Relaxed structures: amorphous Hf55Si36Ta9 oxide

A learned potential made each cell by melting and quenching, and DFT then relaxed it at 0 K.

A cell of the glass, with its volume free (Hf18O65Si12Ta2), relaxed in r2SCAN+rVV10:
97
Lattice="10.9086 0 0 0 10.9086 0 0 0 10.9086" pbc="T T T"
O 1.723 2.858 0.058
Si 7.758 7.462 0.074
Hf 4.336 9.987 0.086
O 0.791 0.391 0.282
O 8.6 0.618 0.383
O 7.188 2.765 0.408
O 10.571 8.336 0.359
O 9.883 2.883 0.544
O 6.405 5.17 0.459
O 6.295 10.668 0.525
Si 2.041 1.368 0.591
Hf 10.149 10.204 0.732
O 10.475 5.233 1.098
O 4.324 6.574 1.242
Si 6.677 3.914 1.423
O 8.145 7.076 1.648
Hf 10.505 7.094 1.792
O 3.343 9.447 1.875
O 1.508 7.071 2.001
Si 6.912 10.248 2.013
O 5.273 3.448 2.062
O 2.302 1.27 2.212
O 6.215 8.803 2.21
O 8.554 10.092 2.386
Hf 9.968 3.655 2.536
O 7.933 4.218 2.45
Hf 3.252 7.489 2.607
O 0.259 9.923 2.63
O 6.162 0.369 3.009
O 0.849 4.271 3.141
Hf 2.156 10.527 3.245
O 9.992 1.843 3.306
Hf 6.89 7.38 3.441
O 6.004 5.503 3.534
Hf 4.46 4.175 3.706
O 3.04 5.679 3.67
O 10.004 7.661 3.689
O 7.19 2.418 4.126
Hf 9.751 9.669 4.086
Si 5.936 1.395 4.226
O 4.923 7.783 4.241
O 4.517 2.194 4.345
Si 1.691 4.932 4.323
O 2.349 8.445 4.319
O 9.456 4.156 4.509
O 7.757 8.901 4.589
O 3.829 10.484 4.621
Hf 7.384 4.387 4.68
O 1.093 0.083 4.923
O 8.028 6.314 4.878
O 2.631 3.766 4.995
Hf 9.539 2.164 5.202
O 0.806 5.842 5.305
O 9.006 0.189 5.441
Ta 3.867 8.854 5.407
O 6.035 0.615 5.648
O 5.422 4.17 5.623
Hf 9.922 6.679 5.573
O 10.192 8.68 6.048
O 0.347 2.235 6.186
Hf 7.407 10.022 6.229
Si 1.289 0.921 6.302
O 8.087 3.097 6.365
Hf 3.833 3.125 6.485
O 5.516 9.278 6.529
O 2.852 1.262 6.752
O 3.115 9.468 7.262
O 9.281 6.236 7.389
O 0.552 10.897 7.43
Hf 4.819 0.154 7.471
O 6.989 0.521 7.793
O 5.104 2.213 7.805
O 3.111 4.356 7.774
O 3.054 6.979 7.885
O 8.343 9.3 7.873
Ta 10.394 9.469 7.933
Hf 7.077 2.739 7.968
Si 2.571 8.431 8.448
O 7.403 4.601 8.543
O 0.922 8.385 8.469
Si 8.783 5.456 8.729
Si 3.064 5.6 8.789
O 9.971 4.411 9.111
O 5.362 10.297 9.195
O 8.374 1.894 9.255
O 9.834 10.353 9.482
Hf 7.605 10.565 9.612
O 1.77 5.549 9.739
O 4.433 5.613 9.655
O 8.581 6.524 9.947
O 3.178 8.786 9.881
Hf 0.446 4.299 10.488
O 6.156 7.5 10.545
O 3.38 0.737 10.782
Si 8.597 2.157 10.847
O 8.144 9.008 10.758
Si 5.249 6.19 10.904

A cell of the glass, with its volume free (Hf18O65Si12Ta2), relaxed in r2SCAN+rVV10:
97
Lattice="10.7943 0 0 0 10.7943 0 0 0 10.7943" pbc="T T T"
Si 0.943 4.174 0.492
O 10.549 10.462 0.518
O 2.219 0.8 0.572
O 5.558 4.499 0.634
O 5.973 7.53 0.723
Hf 1.596 9.605 0.764
O 4.5 1.918 1.007
O 2.259 3.351 0.964
Hf 9.055 5.459 1.241
O 7.926 10.125 1.329
O 3.531 8.901 1.421
Si 9.405 10.776 1.564
Hf 6.024 0.671 1.67
O 0.013 4.725 1.705
Hf 4.883 5.989 1.73
O 9.197 1.596 1.887
O 9.222 7.428 2.091
Hf 7.248 8.231 2.095
O 7.29 5.917 2.24
O 2.895 6.129 2.188
O 0.994 8.295 2.321
Hf 2.727 1.741 2.376
O 5.851 9.719 2.575
Si 1.947 7.148 2.967
O 9.953 10.152 2.998
O 2.057 10.651 3.145
O 6.949 1.763 3.182
O 8.394 3.894 3.187
O 5.513 7.366 3.219
O 4.472 0.814 3.268
Si 8.536 2.233 3.258
O 5.634 4.446 3.349
Hf 3.974 9.488 3.366
O 3.476 3.246 3.53
Si 7.152 4.946 3.575
O 1.21 2.269 3.703
Hf 9.98 8.222 3.802
O 0.65 6.5 3.861
O 7.967 8.473 3.994
O 2.818 7.882 4.145
Hf 0.3 0.553 4.325
Hf 5.192 2.589 4.303
O 9.402 1.67 4.477
O 7.367 5.8 4.932
Hf 6.376 7.784 5.087
O 4.727 8.953 5.184
Hf 2.285 3.117 5.308
O 2.492 5.158 5.28
O 10.632 9.595 5.332
Si 1.112 5.953 5.353
O 6.533 3.367 5.591
O 10.696 4.936 5.776
O 9.577 7.32 5.847
O 3.989 2.383 5.869
O 1.213 1.097 6.061
O 5.174 6.458 6.14
O 1.356 7.286 6.257
Hf 3.412 7.618 6.3
O 7.065 8.935 6.505
Hf 6.314 4.898 6.748
Ta 9.656 5.845 7.11
Hf 10.335 8.811 7.168
O 3.219 9.378 7.231
O 1.589 3.25 7.251
Si 1.096 1.768 7.545
O 7.878 5.797 7.539
O 3.335 6.475 8.001
Si 7.174 9.246 8.058
O 10.395 1.649 8.197
O 0.819 9.82 8.195
O 10.08 4.404 8.321
O 10.681 6.986 8.298
O 8.765 9.024 8.342
O 6.886 0.047 8.384
O 7.67 3.14 8.392
Si 2.377 10.103 8.374
O 2.309 1.015 8.498
O 5.432 4.883 8.628
O 6.013 8.433 8.87
Si 3.898 5.464 9.124
O 5.074 1.902 9.203
Ta 9.405 2.98 9.204
O 3.249 4.014 9.43
Si 6.127 0.706 9.612
O 2.968 9.608 9.793
Si 0.247 6.77 9.947
Hf 6.416 3.541 10.009
Hf 3.238 2.189 10.199
O 1.158 5.452 10.265
Hf 4.645 8.447 10.319
O 4.027 6.447 10.447
O 0.994 8.072 10.42
O 0.063 3.053 10.479
O 9.542 6.469 10.458
O 5.482 10.405 10.643
O 7.039 1.582 10.689
O 8.316 4.007 10.723

A cell of the glass, with its volume free (Hf17O66Si11Ta4), relaxed in r2SCAN+rVV10:
98
Lattice="10.9485 0 0 0 10.9485 0 0 0 10.9485" pbc="T T T"
O 3.319 5.703 0.124
Hf 8.398 2.395 0.231
O 6.762 0.848 0.314
Si 3.502 7.32 0.26
O 6.399 3.382 0.608
Hf 0.167 7.78 0.638
O 2.136 8.095 0.584
Hf 7.255 7.564 0.683
O 3.567 3.239 0.814
Ta 4.998 1.966 0.902
O 8.734 4.272 1.004
O 4.81 7.497 1.296
Si 0.243 0.24 1.536
O 9.108 6.995 1.503
O 4.081 0.493 1.739
O 9.722 0.99 1.722
Hf 2.156 4.595 1.689
O 0.712 6.106 1.771
O 0.133 9.613 2.07
O 0.416 3.639 2.346
Hf 9.998 5.105 2.306
O 6.618 6.387 2.332
O 7.868 2.304 2.407
O 7.711 8.846 2.373
Hf 6.863 4.08 2.509
O 1.26 0.849 2.622
O 3.148 6.178 2.707
Si 4.868 6.458 2.653
O 5.397 2.467 2.763
O 5.008 4.823 2.971
Si 8.971 1.436 3.156
Si 4.293 10.889 3.233
O 2.717 3.333 3.323
O 5.8 10.337 3.279
O 8.365 5.005 3.487
Si 7.296 9.873 3.554
Hf 8.143 7.12 3.659
O 3.175 9.832 3.661
O 8.341 0.108 3.827
O 1.392 7.861 3.94
Hf 1.227 9.784 3.909
O 4.838 7.359 4.049
O 9.869 2.286 4.13
Hf 0.937 2.468 4.077
O 9.969 6.663 4.212
Hf 4.421 3.278 4.382
O 4.19 1.03 4.525
Hf 2.833 6.785 4.647
O 6.443 3.818 4.81
O 7.445 8.796 4.783
O 0.63 0.512 4.985
O 0.69 4.361 5.109
O 7.028 6.427 5.302
O 3.549 4.847 5.444
Si 7.242 4.852 5.787
Hf 5.712 8.117 5.829
O 2.016 2.332 5.883
Hf 10.377 5.714 5.974
O 5.497 10.118 5.991
Si 4.543 0.444 6.087
O 8.792 4.578 6.074
O 1.068 9.375 6.111
O 1.507 6.543 6.246
O 3.668 7.914 6.174
O 5.152 1.863 6.64
Hf 1.354 0.472 6.828
Hf 2.078 4.197 6.76
O 3.25 0.044 6.956
Si 0.901 7.981 6.971
O 10.332 7.455 7.061
O 6.562 4.827 7.268
O 5.565 7.412 7.658
O 0.309 4.655 7.752
Ta 3.672 7.288 8.09
O 3.169 5.49 8.244
O 1.903 8.128 8.244
O 0.099 0.13 8.341
O 2.459 2.948 8.287
Hf 5.736 1.974 8.567
O 6.582 0.183 8.749
O 8.853 5.044 8.961
Ta 7.02 4.778 9.1
O 5.196 3.953 9.155
O 7.463 2.832 9.291
Ta 10.684 4.585 9.565
Hf 3.272 3.903 9.787
O 4.1 7.907 9.811
Si 10.48 10.658 9.793
O 4.408 1.687 9.987
O 8.917 0.324 10.059
O 10.014 2.904 10.137
Si 7.329 10.726 10.116
O 10.409 9.106 10.213
O 6.739 6.195 10.318
O 10.76 6.33 10.259
O 7.222 9.195 10.544
O 1.362 4.174 10.626
O 0.525 0.4 10.914

A cell of the glass, with its volume free (Hf18O65Si12Ta2), relaxed in r2SCAN+rVV10:
97
Lattice="11.2293 0 0 0 11.2293 0 0 0 11.2293" pbc="T T T"
Hf 6.406 10.713 0.012
Si 11.226 8.25 0.098
Hf 6.962 3.385 0.524
O 9.698 8.001 0.617
Hf 9.612 0.781 0.963
O 7.913 1.723 0.998
O 8.097 10.139 0.996
O 5.007 0.348 1.121
O 2.973 6.01 1.099
Si 6.29 6.419 1.311
O 0.903 8.772 1.343
O 7.178 7.755 1.391
Si 8.519 8.634 1.547
O 11.044 1.992 1.574
O 3.233 2.385 1.604
O 7.142 5.08 1.556
Si 4.632 1.592 2.055
O 10.391 10.591 2.121
O 1.797 11.163 2.153
Si 0.675 10.057 2.293
O 5.839 2.66 2.392
Si 3.489 6.397 2.547
Hf 1.477 1.893 2.584
O 5.159 6.499 2.572
O 8.882 8.569 3.117
O 2.828 7.694 3.257
O 4.441 1.136 3.631
O 1.21 3.557 3.678
O 3.411 5.252 3.742
O 0.56 9.503 3.845
Hf 6.082 2.342 4.407
O 1.952 0.992 4.51
O 7.75 1.422 4.66
Hf 9.825 9.189 4.684
O 6.397 4.221 4.759
Hf 5.225 5.734 4.827
O 5.373 10.054 4.824
Hf 1.792 8.252 4.85
Hf 1.925 4.591 5.134
O 6.12 7.356 5.27
Hf 3.945 0.012 5.376
O 9.605 11.001 5.354
O 11.073 7.911 5.606
O 1.913 6.507 5.738
Si 1.563 1.655 5.936
O 2.924 9.423 5.949
Si 8.408 0.66 5.956
O 5.019 1.683 6.066
O 8.438 8.655 6.129
O 0.068 2.037 6.226
O 2.545 2.997 6.154
O 0.05 4.787 6.283
O 4.064 4.99 6.298
Hf 6.258 9.056 6.295
O 7.208 11.026 6.697
O 2.39 0.627 6.913
O 8.751 1.749 7.085
Hf 9.997 3.326 7.16
Hf 0.288 6.632 7.208
O 4.759 10.548 7.345
O 8.37 4.413 7.433
O 4.868 8.013 7.461
Hf 4 3.571 7.698
Si 8.789 8.452 7.746
O 1.56 8.134 7.777
Hf 5.922 0.948 7.942
O 6.033 3.14 7.946
Ta 3.244 8.902 7.946
O 9.798 7.221 7.995
O 7.275 8.341 8.3
O 9.472 9.836 8.271
Si 7.135 4.324 8.474
O 6.288 5.69 8.478
O 0.395 0.155 8.569
O 1.967 2.824 8.631
O 1.273 5.421 8.655
Ta 2.169 0.678 8.942
O 4.064 1.671 8.855
O 10.68 3.467 9.004
Si 0.943 3.937 9.289
O 2.931 10.223 9.256
Si 10.459 10.544 9.33
O 3.733 4.539 9.426
Hf 5.697 7.394 9.36
O 3.555 7.524 9.435
O 6.698 0.561 9.66
O 7.615 3.884 9.958
O 11.198 9.408 10.204
O 9.743 0.366 10.301
Hf 2.477 6.104 10.402
O 5.742 9.132 10.419
O 2.107 1.229 10.705
Hf 3.322 2.857 10.681
O 0.745 6.974 10.729
O 1.574 4.112 10.803
O 5.545 6.387 11.118
O 5.182 2.911 11.163

A cell of the glass, with its volume free (Hf18O70Si12Ta4), relaxed in r2SCAN+rVV10:
104
Lattice="11.2499 0 0 0 11.2499 0 0 0 11.2499" pbc="T T T"
O 5.56 0.296 0.136
O 4.047 2.385 0.058
O 10.335 5.457 0.251
Hf 9.273 8.715 0.373
O 7.859 5.191 0.616
O 4.19 4.628 1.023
O 0.031 7.944 0.95
O 1.019 3.129 1.268
O 5.694 6.848 1.391
O 8.028 0.377 1.643
Hf 2.912 2.877 1.646
Ta 6.257 0.953 1.691
O 10.598 1.166 1.775
O 8.908 7.449 1.947
O 3.113 0.869 1.97
Si 4.505 5.895 1.967
O 3.144 6.801 2.006
O 9.927 9.837 1.999
Ta 9.086 5.371 2.122
O 9.751 3.585 2.213
Si 9.513 0.131 2.329
O 6.113 2.707 2.323
Si 11.082 2.651 2.284
O 3.487 9.417 2.473
Si 3.678 10.966 2.925
Si 2.856 8.029 3.045
O 5.331 11.205 3.007
O 10.655 6.036 3.09
Hf 10.644 7.959 3.085
O 5.12 5.47 3.426
O 1.326 8.217 3.444
O 3.098 3.444 3.497
O 7.801 5.356 3.465
O 0.468 2.593 3.769
O 9.301 0.212 3.897
Hf 6.572 3.846 4.005
O 3.663 7.462 4.369
O 2.997 11.124 4.392
O 8.007 2.663 4.65
Hf 5.641 6.853 4.932
O 9.787 8.507 4.919
Hf 1.886 3.257 5.024
O 5.568 2.629 5.265
O 1.028 5.16 5.437
Hf 9.543 10.433 5.536
O 7.455 10.728 5.688
O 6.351 5.262 5.84
O 0.044 0.156 5.864
Hf 7.194 1.514 5.987
Hf 2.632 6.417 5.965
O 6.977 7.987 6.037
O 3.362 4.41 6.067
O 9.276 5.581 6.068
O 4.419 9.544 6.089
O 2.946 1.893 6.175
Ta 3.466 11.19 6.213
O 0.084 2.846 6.534
O 1.748 8.12 6.452
O 4.536 6.804 6.582
O 5.238 0.588 6.663
Hf 9.046 7.423 6.705
O 9.195 1.055 6.862
Si 10.847 1.348 6.851
Hf 10.91 4.931 6.895
Hf 4.569 3.064 6.953
Hf 6.162 9.808 7.002
O 9.306 9.567 7.45
O 6.879 2.604 7.648
O 10.798 6.934 7.584
O 2.181 10.907 7.568
Hf 6.05 6.23 7.841
O 2.028 5.967 7.897
O 5.049 4.576 8.262
O 7.972 6.718 8.297
Hf 1.227 7.99 8.3
O 11.166 0.806 8.412
O 5.682 8.235 8.361
O 7.186 10.841 8.456
O 4.206 2.226 8.77
O 0.179 4.467 8.827
Ta 8.955 11.088 8.801
O 4.597 10.421 8.922
Si 1.199 11.074 8.871
O 8.487 4.219 9.03
Si 7.615 2.85 9.113
O 3.051 8.263 9.063
O 0.488 9.659 9.136
Si 1.573 5.141 9.246
Si 4.49 8.855 9.319
O 8.633 1.617 9.416
O 2.742 4.358 9.933
O 2.09 0.394 10.075
Hf 4.037 0.797 10.065
O 5.861 6.036 10.081
O 10.008 7.459 10.141
O 6.483 3.003 10.248
Hf 4.721 4 10.241
Hf 8.588 5.826 10.173
O 1.217 6.521 10.168
O 9.167 10.33 10.464
O 4.997 8.515 10.825
O 7.571 7.778 10.917
Si 11.182 6.767 11.11
Si 6.033 7.309 11.136
